Relaxed structures: V3Ta on amorphous SiO2

The learned potential PET-MAD made the oxide and the electrode by melting and quenching. DFT then relaxed the atoms toward forces of 0.1 eV/Å.

A periodic stack of oxide and electrode (O68Si34Ta21V61), relaxed in r2SCAN:
184
Lattice="10.5 0 0 0 10.5 0 0 0 24.8706" pbc="T T T"
Si 6.406 4.764 0.243
Si 3.606 5.865 0.325
O 2.668 4.533 0.437
O 5.173 9.475 0.356
O 8.943 2.769 0.545
O 7.678 10.006 0.541
Si 3.837 10.384 0.67
O 5.083 5.467 0.762
Si 0.025 7.07 0.902
O 0.335 5.479 0.96
O 8.905 7.187 0.971
O 2.66 9.428 1.193
O 7.521 4.889 1.417
O 3.12 6.908 1.435
O 0.798 2.897 1.538
Si 1.424 4.404 1.481
O 3.922 1.023 1.815
Si 9.794 2.318 1.873
O 9.591 0.682 1.958
Si 8.088 6.266 2.033
O 0.806 7.855 2.095
Si 2.404 8.155 2.14
Si 8.109 10.484 2.051
O 7.122 1.154 2.58
O 6.823 7.071 2.635
O 5.312 3.013 2.796
O 1.923 4.814 2.975
Si 4.11 1.942 3.106
O 9.194 6.087 3.202
O 7.997 9.306 3.183
O 9.296 2.935 3.278
O 3.011 8.401 3.622
Si 6.369 2.077 3.658
O 2.827 2.541 3.822
Si 7.041 8.146 3.826
O 5.045 1.165 4.282
Si 2.085 3.911 4.316
O 5.6 8.675 4.286
O 7.117 2.787 4.831
Si 9.142 6.285 4.804
Si 4.086 8.451 4.844
Si 9.576 3.114 4.934
O 0.68 3.493 4.901
O 7.803 7.295 5.056
O 8.94 4.727 5.273
O 2.911 4.712 5.473
O 10.381 6.918 5.559
O 4.037 7.026 5.658
O 3.743 9.634 5.903
Si 2.728 6.154 6.407
Ta 4.671 0.892 6.604
V 7.27 2.709 6.712
V 8.87 4.375 7.25
V 9.668 1.954 7.315
V 7.444 7.122 7.335
V 0.177 7.154 7.424
V 3.436 4.099 7.713
V 4.905 6.909 7.698
V 2.775 9.258 7.823
V 0.499 9.757 7.911
V 5.802 9.055 8.015
V 7.032 0.78 8.059
Ta 1.891 1.617 8.248
V 6.63 4.986 8.239
V 8.571 8.664 8.44
V 5.392 2.835 8.627
V 0.473 3.938 8.727
V 2.392 6.327 8.688
Ta 4.368 0.503 9.179
Ta 8.331 2.874 9.386
V 9.793 0.249 9.498
Ta 9.188 5.945 9.483
V 4.444 5.279 9.698
V 1.004 8.132 9.858
V 3.926 8.438 9.97
Ta 6.564 7.194 10.05
V 1.9 0.089 10.284
Ta 3.046 2.849 10.44
V 1.176 4.897 10.427
Ta 6.761 10.044 10.432
V 6.741 4.5 10.709
V 9.173 8.482 10.771
V 0.385 2.142 10.906
V 6.107 2.136 10.929
V 9.411 4.021 11.627
V 4.261 0.473 11.735
V 8.563 1.147 11.678
Ta 2.947 6.417 11.691
V 8.206 6.132 12.182
Ta 0.274 6.666 12.233
V 2.565 9.117 12.337
V 5.038 8.691 12.403
Ta 0.055 10.007 12.392
Ta 5.483 5.98 12.617
V 2.101 1.313 12.717
Ta 7.59 8.695 12.711
V 1.407 3.951 12.808
Ta 4.336 3.013 12.975
Ta 6.502 0.852 13.347
Ta 7.116 3.767 13.406
Ta 10.166 2.109 13.716
V 9.379 4.927 14.178
V 2.902 5.271 14.189
V 9.645 7.972 14.243
V 1.737 8.056 14.31
Ta 3.952 0.041 14.422
V 4.192 7.475 14.499
V 7.188 6.465 14.595
V 8.902 10.318 14.827
V 1.165 10.453 14.888
V 6.465 8.915 15.019
V 8.086 2.266 15.244
Ta 2.307 2.559 15.155
V 5.034 4.82 15.187
V 0.841 6.138 15.264
V 5.364 2.458 15.484
V 10.486 3.906 16.005
V 6.385 0.589 16.224
Ta 7.518 4.417 16.353
V 9.062 6.539 16.353
V 9.864 1.183 16.536
V 3.254 6.493 16.632
V 4.792 8.734 16.637
V 10.345 8.694 16.643
V 2.682 4.581 16.703
V 2.199 8.722 16.718
V 6.15 6.658 16.849
V 3.45 0.721 16.906
V 7.705 8.998 17.251
V 1.599 0.822 17.408
Ta 0.766 6.41 17.839
O 7.076 0.332 18.082
V 8.339 7.676 18.788
Si 5.75 8.374 18.835
O 9.225 1.478 18.988
O 6.432 6.763 19.317
Si 7.626 1.135 19.35
O 1.527 1.529 19.425
O 4.264 2.232 19.638
O 6.871 2.566 19.564
O 1.019 5.653 19.938
Si 10.455 1.728 19.997
O 5.328 4.609 20.229
Si 5.533 3.014 20.343
Si 2.864 1.927 20.376
O 5.678 9.08 20.351
O 10.355 3.263 20.563
O 8.189 8.354 20.619
Si 6.186 5.899 20.697
O 7.475 0.384 20.785
Si 1.06 4.257 20.931
O 2.397 3.363 20.99
O 10.348 0.659 21.163
O 2.908 6.976 21.215
Si 7.071 9.343 21.214
Si 1.373 6.584 21.317
O 7.581 5.365 21.359
O 3.145 0.808 21.485
O 0.469 7.831 21.693
O 5.387 6.795 21.793
O 5.54 2.671 21.934
O 1.09 5.239 22.234
Si 3.984 7.35 22.373
O 3.811 8.949 22.627
Si 0.007 0.328 22.725
Si 2.995 10.344 22.78
Si 8.213 5.548 22.854
O 6.794 9.219 22.867
O 7.915 2.257 22.97
O 8.902 6.974 22.964
Si 10.059 8.06 23.036
O 1.422 10.116 22.965
O 9.516 9.597 23.097
Si 6.338 2.315 23.291
O 9.252 4.358 23.289
O 10.372 1.76 23.49
O 3.604 6.536 23.719
O 5.953 0.887 23.842
Si 9.165 2.815 23.818
O 6.963 5.6 23.857
O 3.406 0.589 24.149
O 0.461 7.715 24.346
Si 6.467 9.942 24.307
O 6.06 3.304 24.537

A periodic stack of oxide and electrode (O68Si34Ta21V61), relaxed in r2SCAN:
184
Lattice="10.5 0 0 0 10.5 0 0 0 26.8349" pbc="T T T"
O 6.671 7.911 0.224
O 1.895 7.757 0.381
O 5.349 5.609 0.565
Si 3.178 8.694 0.697
Si 5.18 4.048 0.943
O 6.659 3.429 1.108
O 9.329 3.958 1.22
Si 5.748 7.032 1.221
Si 0.141 4.915 1.316
O 4.362 7.856 1.425
O 7.625 10.083 1.363
O 1.517 4.111 1.572
O 2.803 9.902 1.687
Si 8.005 3.428 1.999
O 4.156 3.881 2.196
O 2.4 1.867 2.446
O 8.249 1.918 2.476
Si 2.621 3.459 2.546
O 10.379 5.981 2.508
O 6.597 6.75 2.579
Si 8.082 0.34 2.713
Si 2.657 0.362 2.958
O 9.54 10.256 3.051
O 7.691 4.372 3.264
Si 7.21 5.826 3.78
O 3.952 0.4 3.925
O 1.485 10.298 3.898
O 7.134 0.114 4.023
O 2.347 3.99 4.04
Si 10.164 6.561 4.001
O 0.093 8.101 4.066
Si 0.038 9.682 4.161
O 8.582 6.474 4.392
O 6.018 5.579 4.835
O 0.725 5.845 4.999
O 0.148 2.192 5.074
Si 2.057 4.975 5.281
Si 4.01 0.859 5.482
O 5.003 7.879 5.544
Si 6.84 0.593 5.56
O 5.497 1.521 5.614
O 3.4 5.797 5.602
O 10.057 10.148 5.665
Si 4.952 6.281 5.844
O 2.735 1.777 5.857
Si 9.75 1.202 6.046
O 8.162 1.418 6.092
Si 1.326 2.447 6.229
O 1.621 3.999 6.532
O 6.521 9.828 6.549
O 3.89 10.076 6.469
Si 5.04 8.889 6.85
O 0.254 1.681 7.326
O 5.427 5.987 7.351
V 1.766 7.585 8.277
V 0.585 9.04 8.347
V 6.648 5.494 8.8
V 6.423 9.677 8.767
Ta 3.212 9.921 8.798
V 5.133 7.326 8.922
Ta 0.715 1.04 9.417
V 3.11 2.475 9.652
V 1.481 5.076 9.676
V 5.189 1.161 9.796
V 7.548 7.953 9.826
V 10.294 7.091 9.855
V 9.295 4.831 10.197
Ta 4.632 4.776 10.345
Ta 2.917 7.01 10.595
V 9.515 9.669 10.617
V 7.393 0.349 10.73
Ta 6.897 3.208 10.746
V 1.353 8.985 10.845
Ta 4.857 9.171 10.904
V 2.926 0.834 11.112
V 7.191 5.915 11.146
V 9.241 1.966 11.225
Ta 1.165 3.18 11.456
V 0.654 5.982 11.985
V 9.064 7.382 12.092
V 0.727 0.539 12.219
V 5.016 6.687 12.196
V 7.06 8.686 12.225
Ta 4.435 2.566 12.354
V 3.141 4.774 12.514
V 5.762 0.446 12.655
Ta 8.96 4.417 12.663
Ta 3.025 9.736 13.026
V 8.941 10.425 13.066
V 7.54 2.145 13.172
V 5.91 4.362 13.218
V 0.375 8.72 13.349
V 2.291 7.1 13.465
V 10.213 2.345 13.695
V 2.284 2.006 13.862
Ta 7.08 6.34 14.029
V 5.113 8.49 13.98
Ta 1.317 4.554 14.446
Ta 9.9 6.472 14.545
V 8.148 8.615 14.622
V 4.024 6.09 14.738
V 1.072 0.35 14.955
V 3.804 3.605 15.032
V 6.458 10.425 14.962
V 4.336 0.852 15.09
V 6.166 2.687 15.22
V 2.915 9.047 15.424
Ta 8.788 1.054 15.495
Ta 8.513 3.975 15.487
V 10.319 9 15.899
V 5.961 7.867 15.994
V 0.566 2.657 16.124
V 1.365 6.995 16.24
V 5.699 5.24 16.394
Ta 8.333 6.766 16.796
V 2.692 1.402 16.873
V 3.767 7.204 17.038
V 2.644 4.759 17.087
V 6.421 1.276 17.249
Ta 7.898 9.555 17.297
V 4.844 9.657 17.308
Ta 10.344 4.882 17.426
V 0.119 0.584 17.549
V 2.103 9.302 17.567
Ta 4.652 3.093 17.686
V 8.84 2.392 17.824
V 7.316 4.186 18.061
V 6.14 7.385 18.235
V 10.268 8.598 18.296
V 1.338 2.902 18.405
V 1.774 6.855 18.727
V 4.305 5.596 18.777
O 8.738 5.656 18.807
Ta 3.864 0.743 19.147
V 3.936 8.122 19.219
V 6.306 10.149 19.24
Si 8.741 0.365 19.419
Ta 6.479 2.188 19.679
O 0.07 7.339 19.761
Si 9.435 6.259 20.163
O 2.714 0.535 20.745
O 1.035 2.694 20.659
O 10.36 5.106 20.833
O 9.534 10.18 20.822
O 8.34 6.731 21.268
Si 0.043 3.697 21.514
Si 1.841 1.53 21.589
O 9.127 2.991 21.681
O 6.599 2.701 21.984
O 6.177 7.816 22.355
Si 9.811 10.471 22.361
O 0.7 0.822 22.515
O 2.8 2.49 22.498
Si 7.405 6.766 22.578
O 3.387 7.801 22.634
Si 8.096 2.299 22.676
O 6.687 5.321 22.813
O 2.989 5.16 22.915
O 8.533 0.812 22.987
O 0.68 3.906 22.999
Si 2.257 3.769 23.327
Si 6.408 3.817 23.266
Si 4.889 8.08 23.291
O 9.848 9.201 23.36
Si 3.152 6.552 23.714
O 8.233 7.228 23.902
O 5.051 9.537 23.938
O 7.739 3.189 24.004
O 5.073 3.56 24.084
O 4.641 6.847 24.385
Si 9.141 8.41 24.578
O 1.986 6.623 24.813
O 2.601 3.428 24.87
O 4.098 1.217 24.988
Si 4.079 2.814 25.138
Si 4.677 10.262 25.335
O 10.314 7.842 25.512
O 8.264 9.341 25.588
Si 1.034 6.979 26.076
O 3.604 9.338 26.109
O 5.986 10.395 26.263
O 4.496 3.202 26.614
O 0.373 5.671 26.746
Si 7.176 9.43 26.786

A periodic stack of oxide and electrode (O68Si34Ta21V61), relaxed in r2SCAN:
184
Lattice="10.5 0 0 0 10.5 0 0 0 27.8548" pbc="T T T"
O 5.222 1.806 0.216
Si 9.484 7.816 0.872
O 7.98 8.306 1.162
O 3.082 0.782 1.252
Si 6.553 9.037 1.347
O 10.432 9.028 1.329
O 6.553 0.142 1.688
Si 5.86 1.601 1.692
O 10.031 6.526 1.685
O 0.791 0.744 2.147
O 6.636 2.984 2.192
O 2.118 5.898 2.487
O 5.907 8.251 2.584
Si 10.373 10.022 2.572
Si 2.307 1.085 2.654
O 4.351 4.518 2.718
Si 0.515 5.872 2.79
O 4.706 1.882 2.874
O 0.043 4.335 2.913
O 8.869 10.466 3.009
Si 5.367 3.368 3.22
O 1.872 2.495 3.416
Si 3.357 5.549 3.491
O 2.929 0.072 3.78
Si 0.415 3.12 3.913
O 4.209 6.848 3.873
O 0.501 9.407 3.931
O 9.593 2.193 4.036
Si 5.552 7.707 4.052
O 0.396 6.655 4.206
Si 8.698 0.884 4.346
O 7.109 1.088 4.62
O 5.69 3.655 4.753
O 6.743 6.875 4.795
O 2.82 4.968 4.909
O 5.241 8.944 5.012
Si 3.114 0.279 5.391
O 0.607 3.723 5.402
O 4.386 1.312 5.499
Si 0.384 9.928 5.467
O 9.411 0.11 5.612
Si 0.163 7.047 5.739
O 1.529 0.547 5.842
Si 5.983 1.168 5.801
O 7.716 4.713 5.883
Si 7.634 6.323 6.042
O 9.095 6.973 5.995
Si 1.778 4.591 6.092
Si 6.254 4.03 6.289
O 0.619 8.524 6.25
O 3.459 9.639 6.524
O 1.067 6.015 6.667
Si 5.019 9.001 6.681
O 6.493 2.395 6.757
O 6.114 10.376 6.776
O 2.374 3.783 7.315
O 7.139 6.673 7.581
V 5.756 2.843 8.625
V 5.882 5.242 8.569
V 5.883 7.882 8.647
V 6.256 -0.001 8.777
V 3.35 3.887 8.896
Ta 1.066 6.724 8.999
V 3.179 9.33 8.989
Ta 1.416 1.472 9.123
Ta 8.554 6.678 9.389
V 4.079 6.723 9.708
V 8.597 1.327 9.794
V 4.114 1.474 9.83
V 7.376 4.137 10.117
Ta 10.238 4.206 10.139
Ta 10.365 9.247 10.15
V 7.451 9.35 10.171
V 4.823 4.113 10.828
Ta 4.758 9.348 10.837
V 6.451 1.553 10.923
V 6.332 6.723 10.945
Ta 2.313 5.338 11.019
V 2.239 8.099 11.054
V 2.293 0.094 11.15
V 2.355 2.794 11.189
Ta 0.077 1.452 11.437
V 0.044 6.73 11.446
V 8.451 2.91 11.946
V 8.509 5.458 11.943
V 8.497 8.071 11.931
V 8.443 0.129 12.136
Ta 4.356 1.48 12.526
V 4.354 6.827 12.5
V 6.138 4.24 12.655
V 0.339 9.284 12.859
Ta 0.343 4.076 12.955
V 6.142 9.507 12.951
V 1.665 6.741 13.192
V 2.983 9.232 13.384
V 1.82 1.53 13.48
V 6.878 1.733 13.519
V 6.919 6.865 13.498
Ta 3.384 4.261 13.576
V 9.48 1.39 14.006
V 9.664 6.674 14.04
Ta 8.145 4.329 14.399
Ta 8.424 9.035 14.531
V 5.638 5.524 15.001
Ta 3.388 6.864 14.981
Ta 3.983 0.525 15.121
V 5.39 3.099 15.074
V 1.259 5.029 15.223
V 0.831 8.209 15.183
V 5.537 8.465 15.15
V 1.19 0.183 15.409
Ta 6.628 0.359 15.631
V 10.399 2.634 15.703
V 2.481 2.583 15.895
V 7.634 6.702 16.05
V 7.784 2.506 16.228
V 3.021 8.892 16.442
V 9.284 0.299 16.508
V 9.546 4.978 16.604
V 3.809 4.607 16.652
V 9.399 7.961 16.99
V 4.912 2.113 17.235
Ta 1.636 6.584 17.222
V 7.252 9.014 17.262
Ta 4.982 6.967 17.416
Ta 6.752 4.599 17.468
V 4.993 9.92 17.621
V 2.815 0.553 17.664
V 1.165 3.982 17.694
V 0.839 1.452 17.878
Ta 0.818 9.218 17.975
V 9.18 2.659 18.063
Ta 7.121 1.002 18.513
V 3.111 3.061 18.508
V 9.122 5.927 18.52
V 7.38 7.138 18.744
V 9.171 10.288 18.787
V 3.15 5.632 19.288
V 4.893 5.062 19.399
O 7.76 0.012 20.365
Si 0.348 9.297 20.602
O 6.98 7.979 20.923
O 0.346 0.362 21.184
O 1.667 8.646 21.355
O 9.482 8.716 21.419
Si 7.969 9.297 21.393
O 5.377 5.825 21.599
O 2.842 6.294 21.595
O 4.39 8.319 21.697
Si 5.757 7.443 21.87
Si 2.844 7.898 22.069
O 1.187 2.495 22.313
O 3.494 3.855 22.371
Si 3.977 5.387 22.393
Si 0.645 0.995 22.6
O 7.49 9.682 22.91
Si 2.138 3.44 23.192
O 6.227 7.543 23.419
O 1.666 0.138 23.602
O 1.34 4.794 23.624
O 9.929 0.864 23.733
O 2.671 7.936 23.687
O 4.156 5.877 23.931
Si 7.043 8.746 24.16
O 2.562 2.682 24.549
Si 0.496 0.124 24.772
Si 3.364 7.005 24.827
O 8.294 8.085 24.926
O 10.298 6.38 25.021
Si 1.019 5.322 25.137
O 6.114 9.524 25.244
O 0.14 9.143 25.309
Si 9.736 7.806 25.58
O 2.274 6.189 25.699
Si 1.732 2.56 25.94
O 4.217 7.884 25.867
O 0.833 1.192 25.957
O 0.868 3.961 26.054
Si 5.013 9.194 26.409
O 3.991 10.441 26.689
O 2.844 2.381 27.085
O 9.63 7.566 27.159
Si 3.759 1.204 27.705
O 5.736 8.837 27.813
